Relaxed structures from a DFT study of a stack of orthorhombic Hf0.5Zr0.5O2(100) on amorphous Al2O3

They can include metastable forms and reference structures, such as a clean host or a free molecule. Learned potentials proposed many of the starting structures, and made any amorphous part.

A periodic cell (Al54Hf25O181Zr25), relaxed in r2SCAN:
285
Lattice="11.3069 0 0 0.0483 11.343 0 0 0 24.4208" pbc="T T T"
O 7.111 3.959 0.032
O 6.197 1.593 0.081
O 3.616 8.183 0.109
O 7.515 8.701 0.117
O 4.486 10.776 0.091
O 1.385 3.408 0.158
O 4.693 4.481 0.218
O 8.62 6.121 0.154
O 10.078 10.083 0.378
O 8.989 2.175 0.498
O 11.128 6.452 0.512
O 1.813 10.985 0.521
Zr 6.425 11.095 0.936
Zr 1.911 1.649 1.133
Zr 8.866 4.251 1.143
Zr 4.14 6.387 1.05
Zr 11.1 8.322 1.227
Hf 1.075 5.067 1.413
Hf 9.876 0.617 1.545
Hf 5.541 3.04 1.454
Hf 7.548 7.214 1.501
Hf 3.253 9.733 1.459
O 3.788 1.819 1.795
O 8.17 10.947 1.962
O 10.653 4.036 2.067
O 1.55 8.593 2.061
O 5.931 6.16 2.223
O 9.443 7.919 2.413
O 0.416 1.134 2.493
O 2.797 5.635 2.523
O 5.093 10.209 2.466
O 7.311 3.407 2.554
O 6.067 1.213 2.696
O 3.869 7.995 2.728
O 1.634 3.392 2.778
O 8.372 5.669 2.791
O 10.579 10.267 2.856
O 0.377 6.401 3.097
O 7.097 8.535 3.107
O 2.647 10.935 3.122
O 9.395 1.757 3.217
O 4.877 3.932 3.215
Zr 4.354 0.638 3.721
Zr 8.807 9.657 3.708
Zr 11.15 2.889 3.781
Zr 2.117 7.427 3.788
Zr 6.593 5.127 3.864
Hf 7.559 1.841 4.072
Hf 3.073 4.082 4.111
Hf 9.884 6.367 4.072
Hf 5.329 8.653 4.087
Hf 0.807 10.895 4.097
O 3.173 2.017 4.622
O 0.945 8.857 4.643
O 7.716 11.113 4.622
O 10.003 4.335 4.658
O 5.441 6.612 4.694
O 0.149 1.275 5.133
O 2.414 5.821 5.13
O 9.218 8.093 5.09
O 4.69 10.389 5.123
O 6.94 3.528 5.188
O 5.803 1.302 5.369
O 1.312 3.549 5.407
O 8.096 5.831 5.381
O 3.557 8.126 5.381
O 10.365 10.369 5.431
O 8.842 2.016 5.831
O 4.348 4.285 5.841
O 11.129 6.56 5.813
O 6.625 8.847 5.806
O 2.088 11.076 5.838
Zr 1.954 1.784 6.41
Zr 8.751 4.082 6.417
Zr 4.231 6.363 6.411
Zr 11.011 8.629 6.405
Zr 6.511 10.902 6.392
Hf 9.984 0.611 6.726
Hf 5.5 2.872 6.748
Hf 0.968 5.141 6.727
Hf 7.769 7.419 6.714
Hf 3.265 9.694 6.745
O 3.792 1.705 7.297
O 10.589 3.975 7.301
O 6.088 6.249 7.25
O 1.544 8.573 7.293
O 8.322 10.812 7.309
O 0.46 1.103 7.744
O 2.738 5.653 7.719
O 7.268 3.405 7.774
O 9.529 7.945 7.767
O 5.056 10.195 7.805
O 6.155 1.148 8.038
O 8.46 5.667 7.994
O 3.909 7.951 8.006
O 10.656 10.197 8.035
O 1.619 3.383 8.058
O 9.405 1.758 8.49
O 4.902 3.971 8.494
O 0.382 6.283 8.456
O 7.168 8.502 8.458
O 2.691 10.8 8.505
Zr 6.63 5.159 9.023
Zr 2.129 7.381 9.017
Zr 4.397 0.578 9.054
Zr 11.114 2.86 9.062
Zr 8.849 9.71 9.088
Hf 0.829 10.818 9.303
Hf 7.61 1.855 9.424
Hf 3.102 4.005 9.371
Hf 9.89 6.39 9.358
Hf 5.391 8.577 9.41
O 5.371 6.535 9.83
O 3.194 1.963 9.939
O 0.936 8.807 9.916
O 10.066 4.364 9.999
O 7.716 11.174 9.972
O 0.193 1.186 10.321
O 2.443 5.726 10.254
O 7.01 3.584 10.371
O 9.31 8.111 10.424
O 4.746 10.328 10.52
O 8.064 5.89 10.555
O 10.307 10.436 10.637
O 5.739 1.348 10.72
O 1.31 3.475 10.732
O 3.527 8.061 10.673
O 6.796 8.895 11.01
O 8.89 2.019 11.174
O 4.362 4.23 11.226
O 11.127 6.605 11.19
O 2.111 10.909 11.198
Zr 1.885 1.55 11.546
Zr 4.109 6.274 11.65
Zr 8.629 4.168 11.669
Zr 11.07 8.758 11.657
Zr 6.525 10.866 11.711
Hf 0.809 5.053 11.902
Hf 7.891 7.424 11.971
Hf 3.399 9.541 12.122
Hf 10.016 0.617 12.178
Hf 5.345 2.743 12.217
O 5.916 6.845 12.345
O 10.459 4.119 12.667
O 2.358 5.931 12.746
O 8.451 10.684 12.711
O 3.434 1.974 12.77
O 1.515 8.539 12.798
O 0.394 1.637 12.951
O 7.1 3.402 12.984
O 8.331 5.72 13.116
O 9.686 8.091 13.141
O 11.122 10.362 13.122
O 6.121 0.926 13.221
O 5.211 9.8 13.195
O 3.823 7.711 13.446
O 7.395 8.27 13.839
O 9.425 1.975 13.92
O 1.373 3.876 13.917
Al 5.636 7.81 13.898
O 2.874 10.457 13.904
Al 10.97 2.978 13.96
O 4.42 3.819 14.128
Al 2.114 7.17 14.059
Al 8.684 9.518 14.089
Al 2.903 2.91 14.19
Al 1.205 9.928 14.202
Al 7.918 2.736 14.378
O 0.318 6.375 14.475
Al 7.691 5.752 14.762
O 5.939 6.095 14.797
Al 10.19 7.365 14.753
Al 6.407 0.343 14.851
Al 4.22 9.96 15.012
Al 4.483 5.185 15.201
O 1.585 8.436 15.297
O 7.79 10.566 15.271
O 8.097 4.151 15.432
Al 0.972 4.965 15.41
O 2.765 5.827 15.364
O 10.043 9.064 15.412
O 6.988 1.829 15.511
O 5.276 8.535 15.496
O 2.362 2.114 15.561
O 10.81 3.871 15.599
O 0.777 10.991 15.641
O 8.928 6.614 15.746
O 5.068 11.334 15.811
Al 1.663 0.914 16.512
O 3.241 9.947 16.529
Al 11.022 9.977 16.597
Al 9.376 3.995 16.67
O 4.452 4.891 16.953
Al 6.121 8.155 17.004
Al 2.217 8.65 16.957
Al 8.216 10.312 16.968
Al 7.324 1.996 17.205
O 1.17 5.235 17.229
O 9.076 2.334 17.283
O 7.859 8.638 17.336
O 6.651 6.465 17.427
Al 2.928 5.668 17.475
O 9.819 10.912 17.453
Al 4.342 11.011 17.497
O 0.473 1.406 17.749
Al 8.56 6.893 17.68
O 7.3 0.301 17.759
O 3.099 7.39 17.772
O 0.726 9.185 17.82
O 2.791 0.645 17.861
O 6.443 3.223 17.935
Al 5.942 4.867 17.913
O 5.346 9.43 17.926
O 8.984 5.086 17.998
Al 10.117 1.212 18.205
O 10.335 7.162 18.256
Al 0.219 5.86 18.6
O 5.058 0.298 19.013
Al 1.642 1.099 19.176
O 3.109 5.355 19.299
Al 0.045 8.348 19.309
Al 6.893 0.108 19.473
O 1.216 7.008 19.492
Al 4.994 9.237 19.611
O 1.665 2.854 19.744
O 5.851 4.96 19.676
O 7.98 6.824 19.719
O 10.181 2.112 19.773
O 10.847 4.741 19.78
Al 3.058 7.251 19.762
O 3.215 9.216 19.835
O 4.988 7.496 19.868
O 8.752 0.17 20.041
Al 9.035 5.143 19.961
O 0.522 11.199 19.976
O 9.827 8.913 20.137
Al 3.044 3.89 20.24
O 4.439 2.842 20.313
O 8.113 3.704 20.315
Al 6.304 6.478 20.344
Al 4.437 1.089 20.448
O 6.794 1.635 20.367
Al 0.07 3.203 20.411
Al 6.263 3.386 20.448
O 6.417 10.015 20.357
O 2.755 0.559 20.516
Al 8.585 1.975 20.64
Al 2.051 10.253 20.748
Al 10.241 10.604 20.662
O 0.823 8.949 20.974
Al 8.905 7.708 21.145
O 9.312 5.999 21.568
O 3.036 7.178 21.803
O 2.508 4.3 21.934
O 5.001 0.305 21.966
O 7.742 8.718 22.045
O 0.203 2.756 22.119
O 6.417 6.268 22.079
Al 6.323 10.304 22.106
O 6.206 3.53 22.267
O 8.723 2.068 22.408
O 0.464 6.355 22.438
Al 0.274 8.115 22.409
O 2.78 10.106 22.418
O 10.294 10.579 22.413
Al 2.125 5.906 22.642
O 5.293 8.903 22.558
Al 3.589 8.56 22.802
Al 1.783 2.982 22.91
O 9.868 7.995 22.9
Al 3.641 0.146 23.108
Al 6.587 7.79 23.116
Al 10.056 6.003 23.291
O 2.729 1.606 23.386
Al 7.258 2.498 23.366
Al 10.175 2.466 23.423
Al 6.045 4.986 23.398
Al 8.848 9.592 23.407
O 7.436 10.882 23.382
O 10.033 4.225 23.77
O 0.818 8.939 23.83
Al 0.252 10.682 23.818
O 11.149 1.099 24.231
O 5.917 6.689 24.334
O 2.416 5.839 24.372

A periodic cell (Al54Hf25O181Zr25), relaxed in HSE06:
285
Lattice="11.3069 0 0 0.0483 11.343 0 0 0 24.4208" pbc="T T T"
O 6.205 1.598 0.097
O 7.112 3.964 0.054
O 3.616 8.174 0.118
O 7.538 8.67 0.104
O 4.481 10.778 0.094
O 1.382 3.392 0.169
O 4.702 4.493 0.232
O 8.63 6.103 0.171
O 10.075 10.07 0.392
O 8.977 2.185 0.491
O 11.136 6.457 0.516
O 1.807 10.989 0.519
Zr 6.41 11.113 0.945
Zr 1.911 1.639 1.133
Zr 8.869 4.247 1.149
Zr 4.146 6.383 1.056
Zr 11.102 8.311 1.229
Hf 1.077 5.065 1.418
Hf 5.539 3.044 1.466
Hf 7.556 7.211 1.504
Hf 3.246 9.733 1.461
Hf 9.868 0.617 1.551
O 3.777 1.83 1.804
O 8.153 10.962 1.961
O 10.648 4.053 2.079
O 1.536 8.613 2.074
O 5.927 6.188 2.238
O 9.45 7.926 2.419
O 0.415 1.146 2.488
O 2.796 5.649 2.521
O 5.085 10.221 2.463
O 7.306 3.417 2.563
O 6.052 1.224 2.709
O 3.854 8.008 2.737
O 1.625 3.407 2.789
O 8.366 5.672 2.797
O 10.552 10.297 2.876
O 0.382 6.42 3.094
O 7.1 8.553 3.098
O 2.648 10.955 3.115
O 9.397 1.781 3.208
O 4.881 3.958 3.214
Zr 4.346 0.637 3.725
Zr 8.793 9.657 3.707
Zr 11.148 2.894 3.779
Zr 2.112 7.433 3.787
Zr 6.591 5.133 3.862
Hf 7.561 1.847 4.077
Hf 3.075 4.089 4.115
Hf 9.887 6.371 4.076
Hf 5.33 8.653 4.087
Hf 0.804 10.899 4.101
O 3.196 2.029 4.632
O 7.739 11.123 4.632
O 10.023 4.345 4.67
O 5.46 6.622 4.708
O 0.961 8.867 4.655
O 0.158 1.287 5.124
O 2.421 5.832 5.123
O 9.225 8.106 5.087
O 4.7 10.395 5.115
O 6.945 3.539 5.183
O 5.818 1.3 5.378
O 1.325 3.55 5.413
O 8.106 5.833 5.381
O 3.567 8.127 5.385
O 10.391 10.372 5.449
O 8.855 2.038 5.824
O 4.357 4.307 5.839
O 11.14 6.581 5.808
O 6.639 8.867 5.797
O 2.105 11.099 5.829
Zr 1.958 1.789 6.406
Zr 8.753 4.087 6.413
Zr 4.234 6.367 6.408
Zr 11.015 8.634 6.405
Zr 6.516 10.903 6.391
Hf 9.984 0.62 6.726
Hf 5.499 2.878 6.746
Hf 0.968 5.148 6.725
Hf 7.769 7.426 6.713
Hf 3.264 9.701 6.743
O 3.786 1.73 7.308
O 10.584 3.999 7.309
O 6.083 6.275 7.259
O 1.538 8.603 7.306
O 8.318 10.837 7.319
O 0.461 1.119 7.729
O 2.736 5.675 7.707
O 7.267 3.419 7.756
O 9.53 7.959 7.761
O 5.055 10.212 7.794
O 6.146 1.16 8.043
O 8.454 5.679 7.989
O 3.902 7.963 8.006
O 10.648 10.21 8.041
O 1.615 3.398 8.059
O 0.39 6.306 8.45
O 9.414 1.78 8.482
O 4.91 3.992 8.489
O 7.177 8.528 8.45
O 2.699 10.822 8.498
Zr 4.397 0.584 9.05
Zr 6.636 5.162 9.012
Zr 2.131 7.386 9.01
Zr 11.117 2.868 9.05
Zr 8.853 9.715 9.084
Hf 0.835 10.816 9.299
Hf 7.617 1.853 9.42
Hf 3.11 4.005 9.37
Hf 9.893 6.394 9.354
Hf 5.395 8.577 9.407
O 5.391 6.54 9.832
O 3.214 1.972 9.95
O 0.953 8.814 9.928
O 10.089 4.373 10.002
O 7.732 11.176 9.982
O 2.465 5.736 10.24
O 0.213 1.196 10.297
O 7.045 3.595 10.339
O 9.313 8.12 10.416
O 8.079 5.889 10.547
O 4.757 10.336 10.509
O 10.322 10.437 10.637
O 5.753 1.351 10.722
O 1.321 3.483 10.724
O 3.54 8.063 10.667
O 6.797 8.903 11.005
O 8.905 2.028 11.164
O 4.375 4.24 11.232
O 11.135 6.619 11.177
O 2.124 10.929 11.196
Zr 1.88 1.561 11.531
Zr 4.109 6.28 11.64
Zr 8.631 4.163 11.654
Zr 11.07 8.759 11.652
Zr 6.523 10.863 11.703
Hf 0.804 5.058 11.89
Hf 7.882 7.42 11.963
Hf 3.396 9.541 12.119
Hf 10.013 0.615 12.179
Hf 5.325 2.731 12.23
O 5.908 6.849 12.34
O 10.455 4.132 12.657
O 2.357 5.934 12.731
O 8.445 10.687 12.715
O 3.412 1.983 12.77
O 1.511 8.542 12.792
O 0.388 1.649 12.927
O 7.102 3.381 12.961
O 8.317 5.71 13.098
O 9.682 8.091 13.128
O 11.125 10.358 13.114
O 6.104 0.91 13.216
O 5.21 9.792 13.184
O 3.819 7.708 13.435
O 7.395 8.258 13.832
O 9.431 1.98 13.905
Al 10.968 2.989 13.946
O 1.366 3.881 13.914
Al 5.632 7.809 13.891
O 2.876 10.441 13.905
O 4.409 3.805 14.142
Al 2.113 7.166 14.05
Al 8.678 9.511 14.083
Al 2.886 2.909 14.195
Al 1.205 9.917 14.198
Al 7.92 2.73 14.361
O 0.314 6.38 14.47
Al 7.684 5.748 14.745
Al 10.181 7.362 14.74
Al 6.403 0.327 14.844
O 5.931 6.086 14.792
Al 4.217 9.946 15.013
Al 4.475 5.181 15.204
O 1.587 8.429 15.292
O 7.783 10.55 15.27
O 8.094 4.145 15.412
Al 0.965 4.971 15.405
O 2.757 5.821 15.356
O 10.039 9.059 15.402
O 7.005 1.809 15.495
O 5.278 8.527 15.493
O 2.34 2.104 15.556
O 10.805 3.878 15.587
O 0.78 10.975 15.642
O 8.924 6.606 15.733
O 5.068 11.318 15.81
Al 1.662 0.9 16.513
O 3.245 9.931 16.533
Al 11.02 9.964 16.591
Al 9.369 3.995 16.654
O 4.445 4.901 16.956
Al 6.125 8.151 17.001
Al 2.211 8.639 16.954
Al 8.215 10.306 16.965
Al 7.332 1.991 17.19
O 1.164 5.234 17.225
O 9.083 2.332 17.27
O 7.86 8.631 17.332
O 6.651 6.463 17.43
O 9.819 10.906 17.445
Al 2.918 5.662 17.484
Al 4.343 10.998 17.498
Al 8.557 6.881 17.676
O 7.311 0.3 17.763
O 0.475 1.384 17.755
O 3.085 7.381 17.779
O 0.716 9.166 17.814
O 2.789 0.63 17.858
O 6.449 3.23 17.887
Al 5.94 4.864 17.911
O 5.348 9.418 17.933
O 8.986 5.08 17.989
Al 10.115 1.208 18.193
O 10.327 7.15 18.266
Al 0.21 5.849 18.6
O 5.059 0.303 19.003
Al 1.641 1.077 19.179
O 3.099 5.34 19.305
Al 0.042 8.335 19.312
Al 6.885 0.104 19.474
O 1.209 6.995 19.494
Al 4.992 9.214 19.616
O 5.857 4.941 19.677
O 7.979 6.806 19.726
O 10.175 2.093 19.768
O 1.663 2.832 19.755
O 10.843 4.72 19.772
Al 3.05 7.24 19.766
O 3.216 9.196 19.844
O 4.986 7.476 19.873
Al 9.034 5.134 19.959
O 0.524 11.181 19.989
O 8.742 0.157 20.061
O 9.831 8.9 20.145
O 4.437 2.835 20.337
O 8.113 3.694 20.318
Al 3.037 3.877 20.251
Al 6.304 6.46 20.349
Al 4.439 1.078 20.447
O 6.789 1.633 20.366
Al 0.064 3.183 20.409
O 6.396 10.018 20.365
O 2.76 0.536 20.511
Al 6.265 3.381 20.479
Al 8.58 1.963 20.643
Al 10.237 10.591 20.67
Al 2.052 10.235 20.753
O 0.823 8.935 20.979
Al 8.905 7.695 21.15
O 9.319 5.99 21.568
O 3.034 7.168 21.813
O 2.494 4.29 21.941
O 4.992 0.299 21.972
O 7.74 8.712 22.039
O 0.195 2.751 22.121
O 6.418 6.259 22.086
Al 6.31 10.297 22.116
O 6.222 3.529 22.291
O 8.722 2.064 22.411
Al 0.266 8.113 22.416
O 2.781 10.091 22.422
O 10.287 10.558 22.422
O 0.464 6.355 22.451
O 5.294 8.89 22.566
Al 2.122 5.9 22.652
Al 3.591 8.548 22.809
Al 1.77 2.974 22.917
O 9.861 7.981 22.902
Al 3.63 0.138 23.109
Al 6.593 7.782 23.117
Al 10.057 5.998 23.296
O 2.716 1.597 23.391
Al 7.28 2.503 23.396
Al 10.172 2.466 23.426
Al 6.054 4.987 23.415
Al 8.84 9.576 23.413
O 7.415 10.861 23.404
O 10.035 4.222 23.783
O 0.805 8.936 23.84
Al 0.235 10.673 23.828
O 11.13 1.091 24.236
O 5.923 6.685 24.341
O 2.425 5.826 24.378
